Relaxed structures: amorphous Sb5S84Se11

A learned potential made each cell by melting and quenching, and DFT then relaxed it at 0 K.

A cell of the glass, with its volume free (S82Sb4Se11), relaxed in r2SCAN+rVV10:
97
Lattice="13.926 0 0 0 13.926 0 0 0 13.926" pbc="T T T"
S 0.003 11.146 0.262
S 12.273 12.381 0.398
S 10.865 2.011 0.841
S 2.236 5.113 0.85
S 3.586 3.527 0.874
S 12.712 7.395 1.176
S 9.477 4.886 1.38
S 5.944 0.534 1.465
S 9.109 2.865 1.464
S 2.178 8.908 1.564
S 5.278 4.079 1.786
S 7.348 7.55 1.998
S 3.79 12.198 2.12
S 6.313 9.344 2.157
S 12.093 12.776 2.396
S 12.917 4.228 2.482
Se 12.151 2.14 2.626
S 11.502 7.507 2.825
Se 3.465 7.618 2.821
S 5.444 13.105 2.942
S 2.18 12.951 3.121
S 11.04 11.243 3.255
Se 1.664 2.69 3.354
Sb 10.869 5.18 3.435
Sb 8.722 12.111 3.387
S 4.956 9.045 3.639
S 8.325 7.301 3.772
S 3.659 1.972 3.906
Se 4.933 3.749 4.053
S 1.716 11.457 4.478
S 7.86 1.469 4.617
S 9.435 0.199 4.737
S 7.31 5.826 4.797
S 0.534 2.66 5.333
S 8.523 10.537 5.279
S 12.673 10.177 5.83
S 3.22 11.308 5.83
S 1.016 7.992 5.884
S 13.53 6.499 6.055
S 4.501 6.971 6.129
S 1.028 0.906 6.211
S 6.541 6.654 6.488
S 7.332 11.676 6.548
Se 6.983 1.077 6.706
Se 12.389 12.159 6.665
S 10.382 5.851 6.905
S 9.187 4.181 7.008
S 3.527 5.556 7.096
S 0.302 9.457 7.081
Sb 3.18 1.919 7.235
S 5.814 2.765 7.232
S 5.936 10.431 7.293
S 2.619 12.263 7.588
Se 0.037 5.067 7.674
S 10.729 11.845 8.116
S 4.028 13.665 8.05
S 10.895 1.51 8.189
S 9.708 7.203 8.286
S 7.034 9.208 8.611
S 9.713 3.105 8.669
S 3.263 8.555 8.835
Se 12.939 1.897 8.997
S 3.219 6.678 9.145
S 2.697 2.967 9.537
S 0.075 6.324 9.547
S 12.573 7.728 9.615
S 5.245 6.037 9.741
S 8.087 10.425 9.816
S 11.564 11.005 9.775
S 10.736 6.865 10.029
S 0.364 12.86 10.317
S 7.132 2.273 10.675
S 12.357 12.515 10.912
S 2.342 1.703 11.067
S 12.482 1.965 11.152
S 5.597 7.367 11.245
S 8.118 5.537 11.296
S 1.57 11.595 11.406
S 12.237 3.952 11.635
S 8.882 1.971 11.671
Se 6.986 10.752 11.721
Se 4.173 0.752 11.794
S 9.122 13.864 11.952
Se 5.591 2.694 12.2
Sb 1.892 5.326 12.338
S 1.17 7.716 12.588
S 11.131 9.195 12.835
S 7.197 5.101 12.913
S 5.34 6.411 12.971
S 7.828 9.197 13.041
S 13.632 4.312 13.058
S 1.512 12.256 13.348
S 11.468 7.275 13.466
S 2.711 8.689 13.514
S 9.539 9.921 13.9
S 6.555 13.232 13.871
S 8.637 13.42 13.87

A cell of the glass, with its volume free (S85Sb6Se11), relaxed in r2SCAN+rVV10:
102
Lattice="14.1066 0 0 0 14.1066 0 0 0 14.1066" pbc="T T T"
Se 3.401 0.955 0.04
S 10.741 3.273 0.112
S 9.313 6.368 0.314
S 14.089 2.283 0.379
S 12.733 3.757 0.74
S 9.168 10.666 0.741
S 7.725 9.193 0.775
S 6.997 3.154 1.033
Se 10.866 13.404 1.104
S 8.908 0.27 1.19
S 10.903 9.737 1.369
S 4.32 13.823 1.634
S 3.03 7.103 1.867
S 6.617 4.936 1.994
Sb 9.261 2.613 2.052
S 2.344 5.361 2.394
S 2.228 11.204 3.016
S 11.874 1.639 3.111
S 4.517 0.984 3.234
S 1.221 0.514 3.324
S 0.552 5.936 3.436
S 6.077 9.133 3.449
S 11.139 9.867 3.385
S 2.669 1.914 3.451
S 8.055 8.02 3.609
Se 0.62 9.795 3.612
Se 12.89 11.312 3.67
Sb 11.789 4.045 3.889
S 5.943 4.601 3.887
S 7.671 13.62 4.279
S 0.095 4.225 4.442
S 12.034 0.39 4.693
S 8.298 1.419 4.693
S 2.832 12 4.769
S 7.638 4.651 5.155
S 2.905 7.801 5.195
S 5.741 9.906 5.197
Se 1.174 13.462 5.201
S 8.497 7.899 5.514
S 6.27 13.257 5.66
S 11.989 7.578 5.826
S 10.908 3.527 6.093
S 13.888 7.892 6.189
S 4.515 8.151 6.181
S 12.453 10.953 6.187
S 3.43 3.423 6.334
Sb 10.29 1.092 6.373
S 7.452 6.239 6.367
S 14.077 10.116 6.753
S 9.343 12.703 6.841
S 4.255 5.02 7.143
S 1.523 3.159 7.315
S 0.818 5.055 7.286
S 7.519 13.124 7.467
Se 11.073 6.652 7.684
Se 3.678 0.602 7.81
S 4.027 9.13 8.071
Se 12.227 0.665 8.246
Se 8.172 2.025 8.246
S 5.498 10.498 8.305
S 7.314 9.515 8.488
S 3.035 12.68 8.546
S 1.074 13.032 8.815
S 9.11 3.976 8.993
Se 5.373 4.279 9.002
S 1.485 5.983 9.016
S 12.302 2.618 9.207
Sb 12.575 7.718 9.498
S 8.877 0.663 9.823
S 5.922 6.238 9.815
Sb 2.903 1.853 9.986
S 14 5.848 10.298
S 1.015 0.248 10.436
S 7.557 9.06 10.458
S 10.661 6.735 10.74
Se 11.989 11.687 10.731
S 8.326 4.015 10.854
S 4.817 0.639 11.041
S 4.454 6.939 11.04
S 11.905 2.426 11.174
S 8.301 10.761 11.359
S 6.723 12.05 11.495
Sb 9.484 2.04 11.812
S 2.615 12.002 11.894
S 10.7 13.02 11.868
S 3.214 10.153 11.986
S 11.931 9.884 12.09
S 11.612 5.754 12.265
S 13.858 9.384 12.435
S 0.83 2.598 12.682
S 5.027 1.654 12.794
S 3.233 4.481 12.82
S 4.653 5.893 12.837
S 5.763 11.801 13.331
S 11.787 14.038 13.301
S 4.87 10.009 13.39
S 0.995 12.318 13.371
S 1.419 5.566 13.508
S 8.128 7.763 13.484
S 11.246 6.873 13.937
S 2.024 7.359 13.906
S 0.563 10.497 14.028

A cell of the glass, with its volume free (S82Sb4Se11), relaxed in r2SCAN+rVV10:
97
Lattice="14.1234 0 0 0 14.1234 0 0 0 14.1234" pbc="T T T"
S 1.142 12.486 0.017
S 11.625 8.889 0.136
S 13.677 13.693 0.21
Se 6.516 4.156 0.315
S 0.447 1.424 0.774
Se 2.732 8.01 0.896
S 3.864 0.719 1.197
S 13.034 2.612 1.226
S 8.413 1.658 1.496
S 2.648 4.54 1.492
S 4.778 8.205 1.693
S 10.127 12.292 1.688
S 1.71 11.651 1.831
S 11.956 5.97 1.93
Se 9.897 5.081 2.005
S 11.821 7.984 1.99
S 0.188 10.29 2.191
S 9.099 10.535 2.16
Se 1.715 6.432 2.284
S 5.754 11.316 2.329
S 6.93 0.477 2.422
S 5.279 1.676 2.36
S 4.742 9.703 3.105
Se 12.269 2.118 3.299
S 7.563 11.231 3.319
S 7.54 7.158 3.387
S 5.301 4.828 3.645
S 9.201 5.972 3.886
Se 13.288 10.734 4.064
S 3.155 14.101 4.377
S 14.101 2.669 4.458
S 1.164 13.668 4.647
S 3.624 4.448 4.685
S 6.141 6.508 4.659
S 10.382 12.899 4.79
S 9.378 0.479 4.937
S 0.288 8.918 5.017
S 10.546 9 5.424
S 0.342 1.085 5.706
S 10.075 3.654 5.762
Se 10.959 1.667 6.106
S 4.826 11.766 6.061
S 4.129 13.696 6.138
S 4.086 3.046 6.153
S 7.47 8.861 6.394
S 12.749 6.036 6.551
S 9.284 7.918 6.602
S 3.338 10.474 6.627
S 11.307 10.488 6.664
S 9.98 11.997 6.678
S 0.468 8.906 6.98
Sb 0.449 4.518 7.317
S 9.506 4.43 7.563
S 4.229 4.066 7.917
S 6.053 5.015 7.936
Se 12.875 7.691 7.939
S 7.211 10.1 7.991
Sb 7.517 3.038 8.065
S 13.078 2.762 8.167
Se 0.113 11.856 8.352
S 3.417 10.063 8.655
S 4.545 8.371 8.848
S 13.734 13.778 9.14
S 5.688 0.134 9.397
S 10.38 1.543 9.537
S 0.836 5.675 9.456
S 6.408 8.968 9.504
S 4.016 13.335 9.527
S 2.624 0.898 9.769
S 13.152 10.348 9.831
S 10.162 12.151 10.036
S 1.617 3.946 10.31
Sb 12.136 3.08 10.419
S 10.917 5.229 10.393
S 7.697 3.234 10.503
S 0.977 0.166 10.646
S 8.855 1.534 10.878
S 3.517 4.348 10.982
Se 11.976 11.474 11.197
Sb 8.039 11.683 11.176
S 3.941 12.482 11.696
S 6.958 6.315 11.788
Se 13.667 7.73 11.761
S 8.773 9.551 12.153
S 11.214 5.519 12.412
S 5.853 7.953 12.422
S 3.158 5.613 12.541
S 5.18 13.73 12.578
S 13.237 5.771 12.658
S 8.338 13.091 13.2
S 4.066 1.216 13.353
S 7.215 9.143 13.415
S 7.855 5.633 13.473
S 13.526 9.092 13.522
S 1.959 4.355 13.749
S 10.222 12.551 13.812
S 7.576 2.26 13.895

A cell of the glass, with its volume free (S86Sb6Se11), relaxed in r2SCAN+rVV10:
103
Lattice="14.3199 0 0 0 14.3199 0 0 0 14.3199" pbc="T T T"
S 3.76 5.49 0.135
S 8.704 3.417 0.434
Sb 8.861 13.388 0.392
S 9.534 5.214 0.556
S 10.447 10.507 0.756
S 3.657 12.105 0.947
S 13.918 13.408 0.911
S 6.951 0.499 1.058
S 10.574 0.504 1.403
S 11.419 5.082 1.442
S 11.508 8.892 1.371
S 2.258 10.65 1.399
S 1.099 5.62 2.28
S 13.25 9.493 2.331
Se 7.619 3.067 2.493
S 1.981 3.711 2.579
S 4.13 13.095 2.662
S 8.784 7.573 2.763
S 5.849 9.728 2.763
S 13.474 1.86 2.902
S 7.369 13.875 2.854
S 2.628 0.099 3.071
S 7.26 6.303 3.31
S 7.647 10.518 3.264
Sb 9.616 0.557 3.651
S 8.368 4.611 3.803
S 0.844 2.759 3.897
Sb 12.593 12.526 4.094
S 8.764 9.02 4.189
S 12.64 9.937 4.219
S 4.457 10.138 4.233
S 10.161 12.531 4.287
Se 0.821 6.243 4.35
S 12.596 1.046 4.494
S 1.479 13.354 4.452
S 13.148 5.221 4.667
S 5.627 1.299 4.872
S 11.857 6.652 5.311
Se 3.922 8.274 5.295
S 6.173 12.639 5.789
S 4.205 2.267 6.013
S 6.858 0.324 6.169
S 1.418 14.265 6.246
S 10.296 3.232 6.284
S 5.078 4.095 6.377
S 7.59 11.477 6.593
S 12.979 12.456 6.596
Sb 0.653 9.486 6.766
S 11.676 10.908 6.991
S 6.47 6.983 7.132
S 1.054 7.027 7.155
Se 3.43 11.552 7.214
S 9.913 4.985 7.259
S 11.599 6.165 7.292
S 4.862 8.27 7.287
S 3.056 13.69 7.423
Se 6.907 3.621 7.508
S 11.167 1.869 7.574
S 8.188 7.932 7.65
S 12.789 9.459 7.955
S 2.067 10.426 8.559
S 7.058 11.093 8.569
S 2.635 3.617 8.823
S 0.507 6.157 8.939
S 9.766 1.294 8.953
S 14.067 2.127 9.233
S 6.011 14.078 9.441
S 7.592 12.759 9.607
S 6.548 3.536 9.702
S 8.084 8.06 9.735
S 2.234 5.413 9.761
S 1.679 2.111 9.865
S 9.838 2.674 10.49
S 0.044 9.021 10.49
Se 13.071 3.555 10.64
S 6.425 5.374 10.562
S 8.346 6.225 10.56
S 4.574 13.414 10.712
S 0.585 12.386 10.982
S 13.607 10.829 11.111
S 11.522 2.296 11.579
Se 1.154 8.077 12.192
Se 4.869 10.244 12.229
S 9.535 13.94 12.344
S 6.173 1.469 12.54
Sb 3.973 2.758 12.462
Se 7.302 10.489 12.473
S 11.225 12.792 12.467
S 1.908 12.179 12.56
Se 5.494 13.729 12.749
Se 10.638 10.695 12.817
S 12.594 6.261 12.96
S 2.19 4.963 13.395
S 6.27 7.528 13.448
S 13.996 0.389 13.639
S 13.821 7.797 13.608
S 4.566 8.645 13.72
S 2.885 1.233 14.106
S 5.227 4.088 14.143
S 7.569 8.976 14.059
S 0.933 1.882 14.181
S 12.716 4.659 14.224
Sb 0.359 11.237 14.243

A cell of the glass, with its volume free (S82Sb4Se11), relaxed in r2SCAN+rVV10:
97
Lattice="13.9784 0 0 0 13.9784 0 0 0 13.9784" pbc="T T T"
S 4.884 10.04 0.212
S 9.561 1.854 0.415
S 5.847 6.426 0.424
S 9.671 12.489 0.919
S 10.873 8.612 1.089
S 11.653 11.917 1.068
S 5.648 13 1.175
S 13.087 5.58 1.481
Se 3.349 2.148 1.6
S 5.951 4.928 1.765
Sb 1.347 6.582 1.768
S 1.54 12.888 1.826
S 1.483 3.087 2.267
Se 5.194 9.322 2.329
S 9.063 1.741 2.36
S 7.376 8.945 2.475
S 7.04 1.617 2.681
S 7.848 5.242 2.679
S 6.853 13.521 2.729
Sb 3.81 12.724 2.88
S 2.121 4.762 3.272
S 8.167 10.612 3.334
S 12.28 1.148 3.374
S 12.483 5.837 3.436
S 3.968 1.147 3.464
S 2.133 9.673 3.74
S 0.311 10.509 3.716
S 0.693 12.556 3.657
S 11.136 13.666 4.081
S 11.471 2.89 4.321
S 13.034 4.185 4.513
S 7.583 4.824 4.623
S 3.689 7.17 4.943
S 8.18 10.307 5.4
S 6.989 6.487 5.712
S 12.158 12.69 5.713
S 4.994 10.433 5.931
S 2.279 2.475 5.975
S 10.111 10.079 6.013
Sb 2.73 9.051 6.207
S 4.556 12.36 6.183
Se 4.927 5.97 6.303
S 10.302 4.597 6.54
S 0.549 7.666 6.474
S 6.699 0.846 6.667
S 0.913 1.156 6.681
S 10.338 6.59 6.763
S 10.648 11.944 6.801
S 1.873 4.313 6.863
S 5.887 2.597 7.341
S 13.117 8.856 7.257
S 11.206 1.721 7.806
Se 12.033 3.843 7.788
S 1.863 12.159 7.822
Se 5.737 13.253 7.945
S 1.957 0.131 8.234
S 7.336 3.812 8.15
S 9.248 7.025 8.472
S 3.171 8.22 8.611
S 2.52 4.158 8.793
Se 5.273 8.365 8.915
Se 13.855 11.634 8.935
S 12.388 0.65 9.013
S 13.879 9.489 9.097
Sb 7.687 10.855 9.142
S 0.855 3.462 9.811
Se 10.726 7.387 10.066
S 5.478 10.287 10.054
S 7.279 0.508 10.207
S 7.455 3.728 10.22
S 10.694 9.587 10.283
S 4.288 1.825 10.636
S 9.255 2.849 10.727
S 8.111 12.719 10.737
S 10.628 4.369 10.845
S 11.532 0.32 10.882
S 0.132 4.966 10.984
S 8.844 9.867 11.114
S 4.783 5.181 11.323
S 5.518 0.428 11.419
S 2.724 11.812 11.649
S 4.03 3.397 11.987
S 1.169 10.603 12.114
S 12.426 1.617 12.236
S 1.609 0.936 12.339
Se 6.644 5.64 12.455
S 11.102 4.836 12.814
Se 0.647 4.259 13.019
S 2.791 13.414 12.973
S 13.75 0.629 13.385
S 3.535 8.703 13.412
S 9.245 13.915 13.533
S 2.284 5.57 13.692
S 9.509 7.82 13.736
S 1.714 9.528 13.832
S 9.639 5.784 13.904
Se 12.016 10.098 13.855

A cell of the glass, with its volume free (S86Sb6Se11), relaxed in r2SCAN+rVV10:
103
Lattice="14.2691 0 0 0 14.2691 0 0 0 14.2691" pbc="T T T"
S 2.964 6.22 0.02
S 13.645 10.137 0.241
S 9.944 14.076 0.238
S 11.611 9.726 0.449
Sb 12.161 0.814 0.721
S 8.324 4.83 0.789
S 6.329 5.314 0.814
S 1.522 5.22 1
S 4.569 10.086 0.983
S 9.46 6.459 1.235
S 11.236 2.99 1.606
S 13.093 6.799 1.945
S 2.04 13.127 1.966
Se 8.078 10.672 2.277
Se 5.351 4.095 2.404
Se 3.257 8.952 2.356
S 0.774 6.507 2.472
S 11.378 9.683 2.498
S 0.08 1.362 2.901
S 1.13 11.526 2.916
Se 8.141 14.137 2.943
S 8.319 2.091 3.018
S 10.124 11.191 3.035
Se 12.701 14.121 3.061
S 1.852 0.371 3.303
S 6.634 7.731 3.264
S 10.272 2.568 3.37
Se 9.821 6.648 3.41
Sb 3.802 5.654 3.828
S 6.806 9.722 3.809
S 2.615 10.463 3.827
Sb 12.166 5.632 3.943
S 2.706 3.464 4.259
S 4.999 0.981 4.783
Se 7.122 6.273 4.872
S 7.863 13.586 5.054
S 12.313 7.656 5.316
S 5.815 13.486 5.38
S 1.401 5.921 5.949
S 5.139 6.086 5.878
S 5.495 2.513 6.08
S 13.578 10.762 6.186
Se 0.482 1.468 6.287
S 12.549 12.541 6.286
Sb 2.053 3.544 6.629
S 2.331 11.982 6.569
S 9.263 2.193 6.67
S 8.995 8.912 6.679
S 11.287 1.844 6.948
S 6.343 10.76 7.134
S 6.995 8.809 7.202
S 12.527 4.788 7.328
S 8.873 4.075 7.357
S 1.073 7.193 7.425
S 0.895 10.796 7.47
S 4.174 2.577 7.6
Sb 12.803 7.169 7.687
S 9.73 11.847 7.927
S 2.674 13.535 7.863
S 0.963 0.323 8.114
S 11.6 12.592 8.113
S 9.866 9.777 8.295
S 3.79 9.048 8.553
S 11.74 1.63 8.908
S 7.438 3.753 8.869
S 6.305 11.338 9.057
S 7.218 0.528 9.26
Se 1.253 3.302 9.455
Sb 12.699 3.869 9.651
S 5.574 6.374 9.723
S 3.757 7.302 9.653
Se 4.178 10.827 9.742
S 8.094 2.248 10.042
S 5.389 0.43 10.168
S 12.637 9.735 10.221
S 13.836 6.181 10.429
S 10.409 6.537 10.393
S 10.492 4.575 10.701
Se 1.425 5.154 10.858
S 0.168 9.858 11.228
S 8.831 11.864 11.155
S 13.782 0.883 11.494
S 6.363 6.595 11.638
S 11.124 9.336 11.585
S 10.587 12.737 11.599
S 7.736 8.054 11.654
S 0.481 11.742 11.767
S 5.495 13.407 11.776
S 3.457 2.637 11.867
S 12.83 2.576 11.943
S 11.225 7.421 12.165
S 10.086 0.255 12.503
S 3.262 8.923 12.466
S 6.736 9.797 12.453
S 1.08 0.687 12.963
S 8.274 10.903 13.011
S 5.021 3.01 13.146
S 1.855 7.597 13.084
S 6.57 0.085 13.243
S 1.854 2.498 13.205
S 3.285 10.565 13.733
S 13.947 11.984 13.821
S 5.281 1.309 14.264
